Relaxed point defects in Sr2ZnMgSb2F2 (P-4m2)

Each is one defect in a periodic cell, named by the atoms that it adds and removes. Nearby atoms may have rearranged, and its site needn't be the most stable one. Unless it was free, the lattice is the bulk crystal's, which may come from another functional.

Zn in place of one F atom (F11Mg6Sb12Sr12Zn7, charge -3), relaxed in r2SCAN:
48
Lattice="-4.3619 8.7239 0 0 -4.3619 -9.5114 -8.7239 -8.7239 0" pbc="T T T"
F -4.381 -4.36 -9.507
F -6.338 -2.236 -9.432
F -8.396 -4.489 -9.339
Zn -10.805 -2.247 -9.325
Sr -9.09 -10.968 -8.244
Sr -8.68 -6.574 -8.209
Sr -4.389 2.181 -8.228
Sr -4.342 -6.474 -8.113
Sr -4.314 -2.195 -8.111
Sr -8.279 -2.464 -7.935
Sb -6.434 -9.02 -7.092
Sb -10.839 -4.433 -6.653
Sb -6.488 -0.066 -6.589
Sb -2.234 -4.331 -6.54
Sb -2.076 0.085 -6.454
Sb -6.439 -4.608 -6.201
Zn -10.851 -2.15 -5.078
Mg -8.289 -8.513 -4.904
Zn -2.181 -2.161 -4.876
Mg -4.34 4.324 -4.921
Zn -6.488 -2.2 -4.827
Mg -4.354 0.044 -4.842
Mg -8.996 0.378 -4.844
Zn -6.796 2.057 -4.768
Zn -10.842 -6.513 -4.685
Mg -8.783 -4.47 -4.686
Mg -4.253 -4.772 -4.468
Zn -6.501 -6.666 -4.121
Sb -8.752 -2.037 -3.252
Sb -4.332 6.578 -3.278
Sb -4.31 -2.186 -3.153
Sb -4.459 2.21 -3.098
Sb -8.887 -6.475 -2.746
Sb -8.886 2.211 -2.179
Sr -11.092 -0.208 -1.555
Sr -10.984 -4.285 -1.364
Sr -6.506 0.025 -1.359
Sr -2.294 -0.026 -1.363
Sr -6.574 -4.086 -1.32
Sr -6.553 4.386 -1.187
F -8.89 -4.186 -0.099
F -4.303 -3.896 -0.138
F -10.966 -2.165 -0.064
F -0.23 -0.169 -0.094
F -2.381 2.228 -0.079
F -2.157 -2.129 -0.031
F -6.498 -2.045 -0.015
F -4.351 4.393 -0.024

Zn in place of one F atom (F11Mg6Sb12Sr12Zn7, charge -2, atomic moments summing to 0.3 μB), relaxed in r2SCAN:
48
Lattice="-4.3619 8.7239 0 0 -4.3619 -9.5114 -8.7239 -8.7239 0" pbc="T T T"
F -6.542 -2.207 -9.46
Zn -12.843 -4.079 -9.379
F -2.281 -1.877 -9.316
F -6.547 -10.128 -9.102
Sr -8.778 -2.107 -8.324
Sr -4.356 -6.561 -8.213
Sr -8.759 -6.482 -8.202
Sr -4.376 -2.196 -8.187
Sr -4.36 1.941 -8.244
Sr -8.781 -10.302 -8.011
Sb -11.066 -4.208 -7.101
Sb -2.087 -4.424 -6.606
Sb -6.605 -4.426 -6.49
Sb -6.565 0.014 -6.501
Sb -6.563 -8.444 -6.33
Sb -2.189 0.191 -6.271
Zn -10.919 -2.189 -5.085
Mg -9.071 -4.652 -4.949
Zn -6.536 -2.263 -4.884
Zn -2.129 -2.237 -4.879
Mg -4.087 4.134 -4.935
Mg -4.326 -4.505 -4.845
Mg -8.691 0.004 -4.725
Mg -4.433 -0.006 -4.701
Zn -6.573 2.223 -4.749
Mg -8.714 -8.6 -4.543
Zn -6.646 -6.437 -4.447
Zn -10.795 -6.486 -4.257
Sb -8.714 -2.398 -3.297
Sb -4.309 6.37 -3.216
Sb -4.351 -2.292 -3.14
Sb -8.702 2.134 -2.907
Sb -4.517 2.107 -2.927
Sb -8.55 -6.735 -2.443
Sr -10.625 -0.459 -1.59
Sr -10.905 -4.461 -1.438
Sr -6.534 -4.262 -1.367
Sr -2.301 -0.148 -1.351
Sr -6.509 -0.038 -1.262
Sr -6.544 4.317 -1.346
F -8.757 -4.126 -0.075
F -10.839 -2.417 -0.082
F -8.663 -0.109 -0.128
F -4.418 4.267 -0.052
F -6.594 6.435 -0.058
F -4.297 -4.289 -0.043
F -6.514 -2.167 -0.033
F -4.377 -0.046 -0.002

Zn in place of one Sb atom (F12Mg6Sb11Sr12Zn7, charge +1), loosely relaxed in r2SCAN:
48
Lattice="-4.3619 8.7239 0 0 -4.3619 -9.5114 -8.7239 -8.7239 0" pbc="T T T"
F -8.726 -8.764 -9.496
F -6.54 -6.552 -9.455
F -8.726 -4.39 -9.499
F -8.725 -0.001 -9.505
Sr -8.715 -10.958 -8.263
Sr -4.351 -2.129 -8.279
Sr -8.724 -6.567 -8.233
Sr -4.348 -6.522 -8.242
Sr -8.716 -2.186 -8.226
Sr -4.354 2.187 -8.219
Sb -6.511 -8.795 -6.469
Sb -6.535 -4.376 -6.541
Sb -6.523 0.042 -6.527
Sb -10.879 -4.34 -6.449
Sb -2.181 -4.275 -6.43
Sb -2.201 -0.066 -6.424
Mg -8.693 -8.707 -4.848
Zn -6.509 -6.569 -4.796
Mg -8.678 -4.396 -4.765
Zn -6.556 -2.186 -4.828
Zn -6.564 2.212 -4.769
Zn -2.174 2.161 -4.758
Mg -4.332 4.328 -4.844
Mg -4.405 -4.328 -4.736
Mg -8.685 -0.031 -4.748
Mg -4.414 0.027 -4.75
Zn -10.918 -2.184 -4.461
Zn -2.226 -2.18 -4.424
Zn -4.391 6.537 -3.332
Sb -8.695 -6.645 -3.032
Sb -8.623 -2.237 -3.019
Sb -4.506 -2.115 -2.999
Sb -8.716 2.169 -3.036
Sb -4.369 2.271 -3.022
Sr -10.836 -4.374 -1.308
Sr -10.829 -0.013 -1.3
Sr -2.225 0.007 -1.315
Sr -6.604 4.382 -1.297
Sr -6.528 -4.384 -1.229
Sr -6.55 0.007 -1.221
F -10.927 -2.199 -0.057
F -2.139 -2.147 -0.063
F -4.34 4.464 -0.115
F -4.359 8.63 -0.106
F -4.349 0.017 -0.001
F -10.886 2.146 -0.004
F -6.534 2.229 -0.004
F -2.162 2.19 -0.036

Zn in place of one Sb atom (F12Mg6Sb11Sr12Zn7, charge +3), loosely relaxed in r2SCAN:
48
Lattice="-4.3619 8.7239 0 0 -4.3619 -9.5114 -8.7239 -8.7239 0" pbc="T T T"
F -8.713 -8.76 -9.458
F -6.535 -6.548 -9.506
F -4.377 -4.346 -9.461
F -6.555 -2.16 -9.454
F -8.727 -4.376 -9.448
F -10.884 -2.19 -9.432
F -2.18 -2.164 -9.428
F -8.747 -0.001 -9.448
Sr -8.71 -6.555 -8.275
Sr -8.707 -10.936 -8.208
Sr -4.366 -6.525 -8.248
Sr -8.705 -2.187 -8.192
Sr -4.403 -2.141 -8.233
Sr -4.382 2.18 -8.236
Sb -6.537 -4.41 -6.46
Sb -2.214 -4.348 -6.454
Sb -6.558 0.054 -6.468
Sb -6.525 -8.727 -6.432
Sb -10.896 -4.417 -6.414
Sb -2.197 0.053 -6.429
Zn -2.501 -2.155 -4.977
Mg -8.703 -8.453 -4.87
Zn -10.618 -2.206 -4.945
Mg -4.396 4.093 -4.876
Zn -6.556 -2.184 -4.817
Mg -8.671 -4.465 -4.692
Mg -4.408 -4.382 -4.675
Mg -8.687 0.018 -4.671
Mg -4.428 0.098 -4.698
Zn -6.62 2.176 -4.669
Zn -6.465 -6.529 -4.644
Zn -2.198 2.172 -4.551
Zn -4.402 6.54 -3.802
Sb -8.763 -2.237 -3.005
Sb -4.323 -2.127 -3.018
Sb -8.702 -6.635 -2.904
Sb -8.712 2.181 -2.925
Sb -4.405 2.267 -2.901
Sr -10.856 -4.4 -1.187
Sr -6.529 -4.383 -1.211
Sr -10.844 0.028 -1.196
Sr -6.553 -0.002 -1.206
Sr -2.232 0.053 -1.189
Sr -6.617 4.344 -1.195
F -2.13 -2.152 -0.063
F -10.956 -2.189 -0.041
F -4.364 4.432 -0.045
F -4.365 8.66 -0.035

Zn in place of one Sb atom (F12Mg6Sb11Sr12Zn7, charge -3), loosely relaxed in r2SCAN:
48
Lattice="-4.3619 8.7239 0 0 -4.3619 -9.5114 -8.7239 -8.7239 0" pbc="T T T"
F -8.733 -13.007 -9.464
F -2.237 -6.578 -9.488
F -4.368 -0.102 -9.47
Sr -4.345 2.191 -8.305
Sr -4.381 -6.553 -8.236
Sr -8.745 -6.529 -8.208
Sr -8.758 -2.174 -8.247
Sr -4.319 -2.221 -8.21
Sr -8.747 -10.872 -8.148
Sb -6.565 -8.664 -6.544
Sb -2.172 -4.423 -6.514
Sb -10.933 -4.338 -6.537
Sb -6.549 -4.319 -6.504
Sb -6.539 -0.019 -6.495
Sb -2.181 0.017 -6.541
Zn -10.907 -6.534 -4.882
Zn -6.602 -6.539 -4.822
Mg -8.802 -4.277 -4.795
Mg -4.316 -4.337 -4.803
Mg -4.288 -0.087 -4.796
Mg -8.794 -0.036 -4.811
Zn -6.494 2.17 -4.785
Zn -6.548 -2.172 -4.746
Mg -8.748 -8.959 -4.611
Mg -4.355 4.577 -4.593
Zn -11.18 -2.18 -4.241
Zn -1.915 -2.216 -4.234
Sb -8.748 -6.499 -3.101
Sb -4.327 2.119 -3.087
Sb -8.739 2.179 -3.091
Sb -4.404 -2.214 -3.028
Sb -8.685 -2.148 -3.015
Zn -4.366 6.537 -2.729
Sr -6.574 -4.356 -1.273
Sr -10.963 -4.33 -1.315
Sr -2.109 -0.054 -1.313
Sr -10.987 -0.027 -1.327
Sr -6.54 0.021 -1.302
Sr -6.462 4.386 -1.328
F -6.564 -6.514 -0.018
F -8.743 -4.363 -0.021
F -4.371 -4.386 -0.033
F -10.836 -2.15 -0.021
F -6.55 -2.132 -0.017
F -8.726 0.023 -0.037
F -4.375 -0.02 -0.021
F -6.529 2.18 -0.014
F -2.167 2.18 -0.011

Zn in place of one Sb atom (F12Mg6Sb11Sr12Zn7, charge -2, atomic moments summing to 0.3 μB), loosely relaxed in r2SCAN:
48
Lattice="-4.3619 8.7239 0 0 -4.3619 -9.5114 -8.7239 -8.7239 0" pbc="T T T"
F -8.733 -13.035 -9.462
F -2.235 -6.552 -9.471
F -10.84 -6.532 -9.491
F -4.368 -0.064 -9.476
Sr -8.746 -2.18 -8.252
Sr -4.358 2.19 -8.274
Sr -8.738 -10.886 -8.183
Sr -8.725 -6.544 -8.194
Sr -4.385 -6.546 -8.22
Sr -4.338 -2.201 -8.222
Sb -6.542 -8.72 -6.518
Sb -2.199 -4.379 -6.515
Sb -10.917 -4.34 -6.517
Sb -6.545 -4.336 -6.491
Sb -6.56 -0.012 -6.487
Sb -2.174 -0.021 -6.511
Zn -6.574 -6.56 -4.809
Zn -10.917 -6.547 -4.845
Mg -8.769 -4.334 -4.777
Mg -4.337 -4.332 -4.783
Mg -8.764 -0.037 -4.784
Mg -4.333 -0.028 -4.773
Zn -6.52 2.201 -4.788
Mg -8.731 -8.961 -4.696
Zn -6.545 -2.174 -4.743
Mg -4.367 4.601 -4.7
Zn -11.123 -2.173 -4.374
Zn -1.974 -2.203 -4.379
Sb -8.736 -6.567 -3.089
Sb -8.736 2.18 -3.072
Sb -4.352 2.21 -3.078
Sb -8.679 -2.181 -3.016
Sb -4.411 -2.195 -3.013
Zn -4.368 6.557 -2.794
Sr -6.561 -4.369 -1.273
Sr -10.939 -4.327 -1.288
Sr -10.952 -0.049 -1.291
Sr -6.544 0.024 -1.289
Sr -2.14 -0.042 -1.282
Sr -6.496 4.409 -1.299
F -6.555 -6.532 -0.016
F -8.734 -4.375 -0.01
F -4.371 -4.374 -0.025
F -6.548 -2.151 -0.002
F -8.72 0 -0.024
F -4.381 -0.009 -0.022
F -6.535 2.196 -0.013
F -2.17 2.189 -0.014

One F vacancy (F23Mg12Sb24Sr24Zn12, charge +1), relaxed in r2SCAN:
95
Lattice="8.7239 -4.3619 -9.5114 8.7239 4.3619 9.5114 4.3619 -8.7239 9.5114" pbc="T T T"
Sb 10.854 -4.358 -6.563
Zn 10.894 -6.541 -4.757
Mg 8.724 -4.357 -4.762
Sb 8.723 -6.535 -3.016
Sb 4.415 -2.183 -3.042
Sb 8.724 -2.164 -3.037
Sb 13.04 -2.187 -3.041
Sr 10.905 -8.708 -1.261
Sr 6.546 -4.343 -1.252
Sr 10.898 -4.34 -1.257
F 10.944 -10.934 -0.003
F 8.729 -8.713 0.011
F 13.089 -8.676 0.001
F 6.541 -6.524 0.011
F 10.901 -6.521 0.002
F 15.265 -6.525 -0.003
F 4.355 -4.341 0.011
F 8.72 -4.341 0.015
F 13.092 -4.326 0.002
F 6.544 -2.163 0.024
F 10.898 -2.159 0.015
F 2.151 -2.13 0.003
F 15.307 -2.124 0.004
F 4.4 0.004 0.01
Sr 8.718 -6.522 1.285
Sr 13.083 -6.497 1.273
Sr 4.358 -2.175 1.295
Sr 8.72 -2.166 1.307
Sr 13.084 -2.163 1.286
Sr 13.086 -10.721 1.386
Sr 17.452 -2.351 1.397
Sb 15.318 0.015 2.939
Sb 10.908 -8.674 3.009
Sb 15.263 -8.677 3.018
Sb 6.521 -4.357 3.045
Sb 15.258 -4.362 3.025
Sb 10.909 -4.332 3.017
Sb 6.556 0.026 3.04
Sb 10.893 0.036 3.036
Zn 10.94 -10.883 4.708
Zn 15.235 -10.885 4.712
Zn 15.281 -2.16 4.749
Mg 4.328 0.003 4.707
Mg 13.121 0.014 4.703
Mg 8.742 -8.705 4.755
Mg 13.08 -8.684 4.767
Mg 17.433 -8.712 4.757
Zn 6.551 -6.542 4.795
Zn 10.915 -6.503 4.761
Zn 15.253 -6.519 4.777
Mg 4.368 -4.376 4.82
Mg 17.445 -4.358 4.769
Mg 8.723 -4.33 4.755
Mg 13.078 -4.331 4.766
Zn 6.545 -2.16 4.77
Zn 10.906 -2.145 4.766
Mg 8.726 0.043 4.812
Zn 6.543 2.197 4.793
Sb 8.75 -6.518 6.499
Sb 13.083 -6.517 6.508
Sb 17.422 -6.531 6.509
Sb 4.347 -2.15 6.49
Sb 8.726 -2.165 6.515
Sb 13.102 -2.14 6.481
Sb 4.363 -6.579 6.575
Sb 8.73 2.239 6.574
Sr 6.732 -8.716 8.121
Sr 19.45 -8.719 8.124
Sr 15.238 -8.708 8.248
Sr 6.548 -4.35 8.243
Sr 6.546 0.02 8.24
Sr 10.915 0.015 8.24
Sr 10.935 -8.71 8.251
Sr 10.912 -4.345 8.25
Sr 15.265 -4.341 8.257
F 13.086 -8.715 9.527
F 17.409 -8.715 9.516
F 6.507 -6.574 9.511
F 10.906 -6.526 9.521
F 15.263 -6.524 9.518
F 8.719 -4.368 9.522
F 13.087 -4.346 9.521
F 10.912 -2.169 9.513
F 8.732 -0.023 9.52
Sr 8.72 -6.538 10.795
Sr 13.083 -6.526 10.801
Sr 17.447 -6.529 10.79
Sr 8.725 -2.196 10.788
Sr 13.085 -2.17 10.797
Sb 10.903 -4.35 12.554
Sb 15.271 -4.345 12.55
Sb 10.922 -0.026 12.562
Zn 15.281 -6.52 14.3
Mg 13.09 -4.351 14.284
Zn 10.905 -2.193 14.318
